Relaxed surfaces of SrCa2Ti2O7 (Cmc21)

Miller indices refer to the conventional cell with roughly a = 19.5 Å, b = 5.4 Å, c = 5.4 Å. A slab's termination, or an adsorbate's site, needn't be the most stable one. Unless it was free, the lattice is the bulk crystal's, which may come from another functional.

A (100) slab (4 Ca, 14 O, 2 Sr and 4 Ti atoms), relaxed in RPBE:
24
Lattice="5.6466 0 0 0 5.6504 0 0 0 23.2124" pbc="T T F"
O 5.452 1.801 7.724
O 2.629 3.849 7.724
Ca 3.124 1.583 7.98
Ca 0.3 4.067 7.98
O 1.58 0.209 9.332
O 4.403 5.442 9.332
Ti 0.127 1.407 9.562
Ti 2.95 4.244 9.562
O 4.004 2.686 9.828
O 1.181 2.964 9.828
O 5.633 1.117 11.606
Sr 2.752 1.422 11.606
Sr 5.575 4.228 11.606
O 2.81 4.533 11.606
O 4.004 2.686 13.385
O 1.181 2.964 13.385
Ti 0.127 1.407 13.65
Ti 2.95 4.244 13.65
O 1.58 0.209 13.881
O 4.403 5.442 13.881
Ca 3.124 1.583 15.232
Ca 0.3 4.067 15.232
O 5.452 1.801 15.489
O 2.629 3.849 15.489

A (100) slab with H added as an adsorbate (4 Ca, 1 H, 14 O, 2 Sr and 4 Ti atoms, net moment 0.4 μB), relaxed in RPBE with the first 14 atoms held:
25
Lattice="5.6466 0 0 0 5.6504 0 0 0 23.2124" pbc="T T F"
O 5.452 1.801 6.474
O 2.629 3.849 6.474
Ca 3.124 1.583 6.73
Ca 0.3 4.067 6.73
O 1.58 0.209 8.082
O 4.403 5.442 8.082
Ti 0.127 1.407 8.312
Ti 2.95 4.244 8.312
O 4.004 2.686 8.578
O 1.181 2.964 8.578
O 5.633 1.117 10.356
Sr 2.752 1.422 10.356
Sr 5.575 4.228 10.356
O 2.81 4.533 10.356
O 1.466 2.779 12.179
Ti 2.732 4.266 12.194
O 4.205 2.887 12.266
Ti 5.552 1.352 12.446
O 1.286 5.485 12.646
O 4.062 0.045 12.665
Ca 2.574 1.543 13.897
Ca 5.403 4.022 13.931
O 0.177 1.746 14.256
O 3.084 3.727 14.692
H 2.747 4.079 15.531

A (100) slab with H added as an adsorbate (4 Ca, 1 H, 14 O, 2 Sr and 4 Ti atoms, net moment 0.4 μB), relaxed in RPBE with the first 14 atoms held:
25
Lattice="5.6466 0 0 0 5.6504 0 0 0 23.2124" pbc="T T F"
O 5.452 1.801 6.474
O 2.629 3.849 6.474
Ca 3.124 1.583 6.73
Ca 0.3 4.067 6.73
O 1.58 0.209 8.082
O 4.403 5.442 8.082
Ti 0.127 1.407 8.312
Ti 2.95 4.244 8.312
O 4.004 2.686 8.578
O 1.181 2.964 8.578
O 5.633 1.117 10.356
Sr 2.752 1.422 10.356
Sr 5.575 4.228 10.356
O 2.81 4.533 10.356
O 1.412 2.844 12.209
Ti 2.783 4.273 12.204
O 4.16 2.832 12.303
Ti 5.556 1.341 12.458
O 1.372 5.586 12.561
O 4.143 5.604 12.721
Ca 2.594 1.544 13.886
Ca 0.092 4.01 13.891
O 0.132 1.694 14.27
O 2.454 3.792 14.66
H 2.779 4.141 15.504

A (100) slab (4 Ca, 14 O, 2 Sr and 4 Ti atoms), relaxed in RPBE with the first 14 atoms held:
24
Lattice="5.6466 0 0 0 5.6504 0 0 0 23.2124" pbc="T T F"
O 5.452 1.801 6.474
O 2.629 3.849 6.474
Ca 3.124 1.583 6.73
Ca 0.3 4.067 6.73
O 1.58 0.209 8.082
O 4.403 5.442 8.082
Ti 0.127 1.407 8.312
Ti 2.95 4.244 8.312
O 4.004 2.686 8.578
O 1.181 2.964 8.578
O 5.633 1.117 10.356
Sr 2.752 1.422 10.356
Sr 5.575 4.228 10.356
O 2.81 4.533 10.356
O 1.557 2.696 12.14
O 4.38 2.954 12.14
Ti 5.438 1.404 12.397
Ti 2.615 4.246 12.397
O 3.989 0.207 12.621
O 1.166 5.443 12.621
Ca 2.447 1.586 13.98
Ca 5.27 4.064 13.98
O 0.119 1.795 14.236
O 2.941 3.855 14.236
